Relaxed surfaces of RuOs3Si4 (Im-3m)

Miller indices refer to the conventional cell with roughly a = 5.9 Å. A slab's termination, or an adsorbate's site, needn't be the most stable one. Unless it was free, the lattice is the bulk crystal's, which may come from another functional.

A (110) slab (9 Os, 3 Ru and 12 Si atoms), relaxed in r2SCAN with the first 8 atoms held:
24
Lattice="5.0755 0 0 -1.6918 4.7853 0 0 0 24.7804" pbc="T T F"
Ru 0 0 11.354
Si 2.538 0 11.354
Si -0.846 2.393 11.354
Os 1.692 2.393 11.354
Si 0.846 1.196 13.426
Os 3.384 1.196 13.426
Os 0 3.589 13.426
Si 2.538 3.589 13.426
Si 2.538 0 7.163
Si -0.846 2.393 7.163
Os 0 0 7.295
Ru 1.692 2.393 7.304
Si 0.846 1.196 9.241
Si 2.538 3.589 9.241
Os 3.383 1.197 9.329
Os 0.001 3.589 9.329
Ru 1.692 2.393 15.435
Os 0 0 15.462
Si 2.538 0 15.532
Si -0.846 2.393 15.532
Os 3.365 1.209 17.477
Os 0.018 3.576 17.477
Si 0.832 1.177 17.632
Si 2.551 3.608 17.632

A (100) slab (12 Os, 4 Ru and 16 Si atoms), relaxed in r2SCAN:
32
Lattice="5.8607 0 0 0 5.8607 0 0 0 26.1415" pbc="T T F"
Si 4.393 1.468 7.533
Si 1.468 4.393 7.533
Ru 0 0 8.737
Os 2.93 0 8.733
Os 0 2.93 8.733
Os 2.93 2.93 8.756
Si 1.457 1.457 9.976
Si 4.403 4.403 9.976
Si 4.398 1.462 10.187
Si 1.462 4.398 10.187
Os 0 0 11.62
Os 2.93 0 11.622
Os 0 2.93 11.622
Ru 2.93 2.93 11.632
Si 1.467 1.467 13.034
Si 4.394 4.394 13.034
Si 4.397 1.464 13.107
Si 1.464 4.397 13.107
Ru 0 0 14.51
Os 2.93 0 14.52
Os 0 2.93 14.52
Os 2.93 2.93 14.521
Si 1.468 1.468 15.954
Si 4.393 4.393 15.954
Si 4.388 1.473 16.165
Si 1.473 4.388 16.165
Os 0 0 17.386
Os 2.93 0 17.408
Os 0 2.93 17.408
Ru 2.93 2.93 17.405
Si 1.462 1.462 18.608
Si 4.399 4.399 18.608

A (211) slab (15 Os, 5 Ru and 20 Si atoms), relaxed in r2SCAN:
40
Lattice="5.0755 0 0 0 8.2883 0 0 0 26.3832" pbc="T T F"
Si 2.514 2.104 7.298
Os 0.023 2.073 7.42
Si 0.813 4.149 8.375
Si 0.796 8.281 8.395
Ru 3.328 0.051 8.529
Os 3.349 4.102 8.546
Si 4.218 6.23 9.427
Si 4.198 2.068 9.624
Os 1.616 6.209 9.575
Os 1.653 2.069 9.732
Si 2.515 4.147 10.798
Si 2.513 8.272 10.784
Os 5.059 8.273 10.839
Ru 5.068 4.154 10.85
Si 0.839 6.21 11.934
Si 0.827 2.069 12.02
Os 3.388 2.068 12.012
Os 3.361 6.216 12.006
Os 1.692 4.149 13.192
Si 4.23 4.151 13.192
Ru 1.692 8.28 13.192
Si 4.23 8.274 13.192
Si 2.557 2.069 14.363
Os 5.072 2.068 14.371
Os 0.022 6.216 14.377
Si 2.545 6.21 14.449
Ru 3.391 4.154 15.533
Os 3.4 8.273 15.544
Si 0.869 4.147 15.585
Si 0.87 8.272 15.599
Os 1.731 2.069 16.652
Si 4.261 2.068 16.759
Os 1.768 6.209 16.808
Si 4.241 6.23 16.956
Os 0.035 4.102 17.837
Ru 0.056 0.051 17.854
Si 2.571 4.149 18.008
Si 2.588 8.281 17.989
Os 3.36 2.073 18.964
Si 0.87 2.104 19.085

A (321) slab (21 Os, 7 Ru and 28 Si atoms), relaxed in r2SCAN with the first 20 atoms held:
56
Lattice="5.0755 0 0 -1.6918 12.6606 0 0 0 25.3844" pbc="T T F"
Os 1.692 0.904 11.126
Si 4.23 0.904 11.126
Si 0.846 7.235 11.126
Ru 3.384 7.235 11.126
Os 1.692 4.974 11.909
Si 4.23 4.974 11.909
Si 0.846 11.304 11.909
Os 3.384 11.304 11.909
Ru 0 2.713 12.692
Si 2.538 2.713 12.692
Si -0.846 9.043 12.692
Os 1.692 9.043 12.692
Si 0.846 0.452 13.475
Os 3.384 0.452 13.475
Os 0 6.782 13.475
Si 2.538 6.782 13.475
Si 0.846 4.522 14.259
Os 3.384 4.522 14.259
Ru 0 10.852 14.259
Si 2.538 10.852 14.259
Si 2.483 12.133 7.32
Os -0.019 12.138 7.426
Si 0.782 9.889 7.945
Si 4.211 3.588 8.107
Os 3.33 9.909 8.109
Ru 1.697 3.524 8.152
Si 2.557 1.341 8.679
Si -0.87 7.651 8.72
Os -0.045 1.327 8.797
Os 1.661 7.703 8.878
Si 2.519 5.43 9.393
Os -0.07 5.444 9.557
Si -0.859 11.691 9.587
Ru 1.692 11.745 9.66
Si 2.512 9.472 10.332
Si 0.854 3.176 10.35
Os 3.405 3.151 10.411
Os -0.018 9.496 10.393
Os 1.715 2.256 14.99
Si 0.837 8.578 15.012
Os 3.359 8.602 14.979
Si 4.259 2.283 15.064
Os 0 0.014 15.737
Si 2.551 0.064 15.809
Ru 1.764 6.316 15.826
Si -0.821 6.325 15.99
Os 0.048 4.053 16.513
Os 1.715 10.423 16.589
Si 2.578 4.105 16.651
Si -0.9 10.407 16.759
Os 0.033 8.235 17.223
Ru 3.431 1.85 17.278
Si 2.586 8.171 17.304
Si 0.904 1.848 17.421
Os 0.02 12.27 17.975
Si 2.58 12.258 18.071
